Relaxed surfaces of Ge4Ru8Si3Al3 (P4/nmm)

Miller indices refer to the conventional cell with roughly a = 5.9 Å, c = 14.2 Å. A slab's termination, or an adsorbate's site, needn't be the most stable one. Unless it was free, the lattice is the bulk crystal's, which may come from another functional.

A (001) slab (6 Al, 8 Ge, 16 Ru and 6 Si atoms), relaxed in r2SCAN:
36
Lattice="5.9005 0 0 0 5.9005 0 0 0 26.2937" pbc="T T F"
Ge 1.475 1.475 6.874
Ge 4.425 1.475 7.274
Ge 1.475 4.425 7.274
Ge 4.425 4.425 7.52
Ru 0.045 0.045 8.726
Ru 2.905 0.045 8.726
Ru 0.045 2.905 8.726
Ru 2.905 2.905 8.726
Si 1.475 1.475 10.212
Al 4.425 1.475 10.223
Al 1.475 4.425 10.223
Al 4.425 4.425 10.222
Ru 0.023 0.023 11.744
Ru 2.928 0.023 11.744
Ru 0.023 2.928 11.744
Ru 2.928 2.928 11.744
Si 4.425 1.475 13.147
Si 1.475 4.425 13.147
Si 4.425 4.425 13.103
Si 1.475 1.475 13.191
Ru 2.973 2.973 14.549
Ru 5.878 2.973 14.549
Ru 2.973 5.878 14.549
Ru 5.878 5.878 14.549
Al 1.475 1.475 16.072
Al 4.425 1.475 16.071
Al 1.475 4.425 16.071
Si 4.425 4.425 16.081
Ru 2.995 2.995 17.568
Ru 5.856 2.995 17.568
Ru 2.995 5.856 17.568
Ru 5.856 5.856 17.568
Ge 1.475 1.475 18.774
Ge 4.425 1.475 19.02
Ge 1.475 4.425 19.02
Ge 4.425 4.425 19.42

A (001) slab with CO added as an adsorbate (12 Al, 1 C, 16 Ge, 1 O, 32 Ru and 12 Si atoms), relaxed in r2SCAN with the first 40 atoms held:
74
Lattice="5.9005 5.9005 0 -5.9005 5.9005 0 0 0 26.2937" pbc="T T F"
Ge 1.475 1.475 5.624
Ge 1.475 7.376 5.624
Ge -1.475 1.475 6.024
Ge -4.425 4.425 6.024
Ge 1.475 4.425 6.024
Ge -1.475 7.376 6.024
Ge -1.475 4.425 6.27
Ge 4.425 4.425 6.27
Ru 0.045 0.045 7.476
Ru 0.045 2.905 7.476
Ru 2.905 2.905 7.476
Ru -2.995 5.945 7.476
Ru 0.045 5.945 7.476
Ru 2.905 5.945 7.476
Ru 0.045 8.806 7.476
Ru 2.905 8.806 7.476
Al -1.475 1.475 8.973
Si 1.475 1.475 8.962
Al -4.425 4.425 8.973
Al -1.475 4.425 8.972
Al 1.475 4.425 8.973
Al 4.425 4.425 8.972
Al -1.475 7.376 8.973
Si 1.475 7.376 8.962
Ru 0.023 0.023 10.494
Ru 0.023 2.928 10.494
Ru 2.928 2.928 10.494
Ru -2.973 5.923 10.494
Ru 0.023 5.923 10.494
Ru 2.928 5.923 10.494
Ru 0.023 8.828 10.494
Ru 2.928 8.828 10.494
Si -1.475 1.475 11.897
Si 1.475 1.475 11.941
Si -4.425 4.425 11.897
Si -1.475 4.425 11.853
Si 1.475 4.425 11.897
Si 4.425 4.425 11.853
Si -1.475 7.376 11.897
Si 1.475 7.376 11.941
Ru -2.926 2.972 13.302
Ru -0.023 2.975 13.292
Ru 2.974 2.974 13.309
Ru -2.925 5.878 13.302
Ru -0.023 5.876 13.293
Ru 2.974 5.877 13.309
Ru 5.874 5.878 13.292
Ru -0.027 8.874 13.292
Al -4.422 4.426 14.804
Si -1.48 4.425 14.828
Al 1.495 4.426 14.829
Si 4.413 4.425 14.805
Al -4.419 7.377 14.807
Al -1.489 7.369 14.827
Al 1.481 7.374 14.807
Al 4.411 7.382 14.826
Ru -0.039 3.003 16.284
Ru -0.039 5.847 16.287
Ru 5.855 5.861 16.289
Ru -0.045 8.89 16.289
Ru -2.915 3.002 16.356
Ru -2.915 5.849 16.356
Ru 2.988 5.865 16.373
Ru -2.913 8.886 16.372
Ge 1.444 1.475 17.526
Ge 1.444 7.376 17.525
Ge 1.447 10.326 17.738
Ge -1.432 1.538 17.812
Ge -1.434 7.315 17.811
Ge -1.424 10.325 17.844
Ge 1.417 4.424 17.862
Ge -1.418 4.424 18.208
C 0.032 10.332 19.444
O 0.092 10.344 20.604

A (001) slab (12 Al, 16 Ge, 32 Ru and 12 Si atoms), relaxed in r2SCAN with the first 40 atoms held:
72
Lattice="5.9005 5.9005 0 -5.9005 5.9005 0 0 0 26.2937" pbc="T T F"
Ge 1.475 1.475 5.624
Ge 1.475 7.376 5.624
Ge -1.475 1.475 6.024
Ge -4.425 4.425 6.024
Ge 1.475 4.425 6.024
Ge -1.475 7.376 6.024
Ge -1.475 4.425 6.27
Ge 4.425 4.425 6.27
Ru 0.045 0.045 7.476
Ru 0.045 2.905 7.476
Ru 2.905 2.905 7.476
Ru -2.995 5.945 7.476
Ru 0.045 5.945 7.476
Ru 2.905 5.945 7.476
Ru 0.045 8.806 7.476
Ru 2.905 8.806 7.476
Al -1.475 1.475 8.973
Si 1.475 1.475 8.962
Al -4.425 4.425 8.973
Al -1.475 4.425 8.972
Al 1.475 4.425 8.973
Al 4.425 4.425 8.972
Al -1.475 7.376 8.973
Si 1.475 7.376 8.962
Ru 0.023 0.023 10.494
Ru 0.023 2.928 10.494
Ru 2.928 2.928 10.494
Ru -2.973 5.923 10.494
Ru 0.023 5.923 10.494
Ru 2.928 5.923 10.494
Ru 0.023 8.828 10.494
Ru 2.928 8.828 10.494
Si -1.475 1.475 11.897
Si 1.475 1.475 11.941
Si -4.425 4.425 11.897
Si -1.475 4.425 11.853
Si 1.475 4.425 11.897
Si 4.425 4.425 11.853
Si -1.475 7.376 11.897
Si 1.475 7.376 11.941
Ru -2.928 2.972 13.297
Ru -0.022 2.972 13.297
Ru 2.974 2.974 13.3
Ru -2.928 5.879 13.297
Ru -0.022 5.879 13.297
Ru 2.974 5.877 13.299
Ru 5.876 5.877 13.3
Ru -0.024 8.875 13.3
Al 1.475 1.475 14.818
Si -1.475 4.426 14.818
Al 1.478 4.425 14.812
Si 4.425 4.425 14.827
Al -1.475 7.379 14.812
Al 1.475 7.376 14.818
Al 4.425 7.373 14.812
Al 1.472 10.326 14.812
Ru -2.901 3 16.311
Ru -0.05 3 16.312
Ru 2.998 2.998 16.329
Ru -2.901 5.851 16.311
Ru -0.05 5.851 16.311
Ru 2.998 5.853 16.328
Ru 5.852 5.853 16.329
Ru -0.048 8.899 16.329
Ge 1.475 1.474 17.514
Ge 1.475 7.376 17.514
Ge -1.476 1.489 17.755
Ge -4.412 4.426 17.754
Ge 1.462 4.426 17.755
Ge -1.475 7.362 17.755
Ge -1.476 4.427 18.241
Ge 4.425 4.426 18.207
